Relaxed crystal structures

Na4NiRuO6 (C2), relaxed in r2SCAN+U:
{"group": "C2", "cell": {"a": 5.37, "b": 9.128, "c": 5.62, "beta": 109.63}, "sites": [["Na", "2a", 0, 0, 0], ["Na", "2a", 0, 0.3165, 0], ["Na", "2a", 0, 0.6645, 0], ["Na", "2b", 0, 0.1571, 0.5], ["Ni", "2b", 0, 0.8203, 0.5], ["Ru", "2b", 0, 0.4856, 0.5], ["O", "4c", 0.1977, 0.6563, 0.7046], ["O", "4c", 0.2436, 0.4711, 0.3053], ["O", "4c", 0.238, 0.3452, 0.7177]]}

Cs3NiO3 (C2/m), relaxed in r2SCAN+U:
{"group": "C2/m", "cell": {"a": 7.768, "b": 12.008, "c": 7.167, "beta": 105.05}, "sites": [["Cs", "4g", 0, 0.2549, 0], ["Cs", "4h", 0, 0.1938, 0.5], ["Cs", "4i", 0.6233, 0, 0.3303], ["Ni", "4i", 0.1594, 0, 0.1505], ["O", "8j", 0.2742, 0.125, 0.2677], ["O", "4i", 0.0947, 0, 0.8694]]}

Cs3GaO3 (C2/m), relaxed in r2SCAN+U:
{"group": "C2/m", "cell": {"a": 7.686, "b": 12.133, "c": 7.285, "beta": 105.74}, "sites": [["Cs", "4g", 0, 0.259, 0], ["Cs", "4h", 0, 0.2036, 0.5], ["Cs", "4i", 0.6279, 0, 0.3371], ["Ga", "4i", 0.1554, 0, 0.1519], ["O", "8j", 0.2706, 0.1252, 0.2684], ["O", "4i", 0.1016, 0, 0.8766]]}

Cs3NiO3 (P-1), relaxed in r2SCAN+U:
{"group": "P-1", "cell": {"a": 6.76, "b": 7.104, "c": 7.865, "alpha": 66.46, "beta": 85.68, "gamma": 78.62}, "sites": [["Cs", "2i", 0.0806, 0.2197, 0.0644], ["Cs", "2i", 0.1991, 0.6282, 0.533], ["Cs", "2i", 0.4095, 0.9983, 0.7391], ["Ni", "2i", 0.3881, 0.536, 0.1445], ["O", "2i", 0.2915, 0.3338, 0.3426], ["O", "2i", 0.3059, 0.7955, 0.1457], ["O", "2i", 0.3304, 0.5404, 0.9038]]}

Cs3NiO3 (P-1), relaxed in r2SCAN+U:
{"group": "P-1", "cell": {"a": 7.113, "b": 6.766, "c": 7.744, "alpha": 70.97, "beta": 92.44, "gamma": 81.31}, "sites": [["Cs", "2i", 0.071, 0.2102, 0.1087], ["Cs", "2i", 0.2276, 0.6309, 0.5194], ["Cs", "2i", 0.4079, 0.0164, 0.755], ["Ni", "2i", 0.3974, 0.5382, 0.137], ["O", "2i", 0.3732, 0.3305, 0.3526], ["O", "2i", 0.2758, 0.7977, 0.1295], ["O", "2i", 0.339, 0.4691, 0.9201]]}

Cs2TlNiO3 (P-1), relaxed in r2SCAN+U:
{"group": "P-1", "cell": {"a": 7.089, "b": 6.588, "c": 7.553, "alpha": 76.57, "beta": 98.3, "gamma": 77.85}, "sites": [["Cs", "2i", 0.0666, 0.2282, 0.1573], ["Tl", "2i", 0.2405, 0.6424, 0.4588], ["Cs", "2i", 0.3652, 0.0483, 0.7473], ["Ni", "2i", 0.4253, 0.5428, 0.1403], ["O", "2i", 0.4374, 0.3548, 0.3728], ["O", "2i", 0.2733, 0.8002, 0.1439], ["O", "2i", 0.3398, 0.4312, 0.942]]}

Cs3NiO3 (P21/c), relaxed in r2SCAN+U:
{"group": "P2_1/a", "cell": {"a": 7.814, "b": 11.95, "c": 7.299, "beta": 105.63}, "sites": [["Cs", "4e", 0.8839, 0.2482, 0.0359], ["Cs", "4e", 0.9992, 0.2039, 0.5632], ["Cs", "4e", 0.6289, 0.0097, 0.3286], ["Ni", "4e", 0.1439, 0.0113, 0.1634], ["O", "4e", 0.2149, 0.1371, 0.3051], ["O", "4e", 0.2911, 0.8944, 0.265], ["O", "4e", 0.1049, 0.0317, 0.8914]]}

Cs4NiO4 (I-4), relaxed in r2SCAN+U:
{"group": "I-4", "cell": {"a": 8.498, "c": 6.103}, "sites": [["Ni", "2a", 0, 0, 0], ["O", "8g", 0.1866, 0.0437, 0.123], ["Cs", "8g", 0.2896, 0.123, 0.545]]}

Cs5NiO4 (P21/c), relaxed in r2SCAN+U:
{"group": "P2_1/c", "cell": {"a": 13.273, "b": 9.72, "c": 9.782, "beta": 112.27}, "sites": [["Ni", "4e", 0.2328, 0.9739, 0.2108], ["O", "4e", 0.2996, 0.0822, 0.111], ["O", "4e", 0.3373, 0.9642, 0.4143], ["O", "4e", 0.1172, 0.0725, 0.2296], ["O", "4e", 0.1958, 0.8004, 0.1305], ["Cs", "4e", 0.3019, 0.2623, 0.3621], ["Cs", "4e", 0.034, 0.1517, 0.9138], ["Cs", "4e", 0.8387, 0.0275, 0.4885], ["Cs", "4e", 0.7061, 0.1681, 0.0814], ["Cs", "4e", 0.5001, 0.962, 0.3032]]}

Cs4KNiO4 (P21/c), relaxed in r2SCAN+U:
{"group": "P2_1/c", "cell": {"a": 12.995, "b": 9.769, "c": 9.458, "beta": 111.64}, "sites": [["Ni", "4e", 0.2382, 0.9785, 0.2223], ["O", "4e", 0.3134, 0.0763, 0.1201], ["O", "4e", 0.3418, 0.9726, 0.434], ["O", "4e", 0.1212, 0.0829, 0.2355], ["O", "4e", 0.1988, 0.8047, 0.1454], ["Cs", "4e", 0.314, 0.2683, 0.3671], ["Cs", "4e", 0.0359, 0.1485, 0.9075], ["Cs", "4e", 0.8411, 0.0307, 0.478], ["Cs", "4e", 0.6882, 0.1757, 0.0641], ["K", "4e", 0.4924, 0.9755, 0.3198]]}

Cs4KNiO4 (P21/c), relaxed in r2SCAN+U:
{"group": "P2_1/c", "cell": {"a": 13.429, "b": 6.721, "c": 11.498, "beta": 94.16}, "sites": [["Ni", "4e", 0.2365, 0.1803, 0.227], ["O", "4e", 0.3631, 0.2944, 0.2047], ["O", "4e", 0.2177, 0.9667, 0.1203], ["O", "4e", 0.1346, 0.3658, 0.2134], ["O", "4e", 0.2487, 0.0652, 0.379], ["Cs", "4e", 0.5786, 0.3874, 0.2178], ["Cs", "4e", 0.9004, 0.2764, 0.2075], ["Cs", "4e", 0.089, 0.2841, 0.4683], ["Cs", "4e", 0.3617, 0.3896, 0.4668], ["K", "4e", 0.742, 0.0803, 0.4106]]}

Cs4KNiO4 (Pbca), relaxed in r2SCAN+U:
{"group": "Pbca", "cell": {"a": 27.019, "b": 6.468, "c": 11.734}, "sites": [["Ni", "8c", 0.1252, 0.2119, 0.2298], ["O", "8c", 0.1829, 0.3643, 0.2064], ["O", "8c", 0.1226, 0.9907, 0.1201], ["O", "8c", 0.0679, 0.3703, 0.2142], ["O", "8c", 0.1274, 0.0735, 0.3725], ["Cs", "8c", 0.2042, 0.8184, 0.2556], ["Cs", "8c", 0.047, 0.8167, 0.2762], ["Cs", "8c", 0.0542, 0.3161, 0.4752], ["Cs", "8c", 0.1957, 0.3401, 0.4801], ["K", "8c", 0.1243, 0.5974, 0.0711]]}

Cs4KNiO4 (P21/c), relaxed in r2SCAN+U:
{"group": "P2_1/c", "cell": {"a": 15.215, "b": 6.368, "c": 13.125, "beta": 118.68}, "sites": [["Ni", "4e", 0.7304, 0.9901, 0.8465], ["O", "4e", 0.8508, 0.1149, 0.9608], ["O", "4e", 0.7658, 0.8112, 0.7555], ["O", "4e", 0.6407, 0.196, 0.7528], ["O", "4e", 0.6732, 0.8232, 0.9175], ["K", "4e", 0.7737, 0.4941, 0.8897], ["Cs", "4e", 0.7837, 0.0283, 0.1276], ["Cs", "4e", 0.6344, 0.5201, 0.05], ["Cs", "4e", 0.951, 1.0062, 0.842], ["Cs", "4e", 0.4819, 1.0642, 0.8139]]}
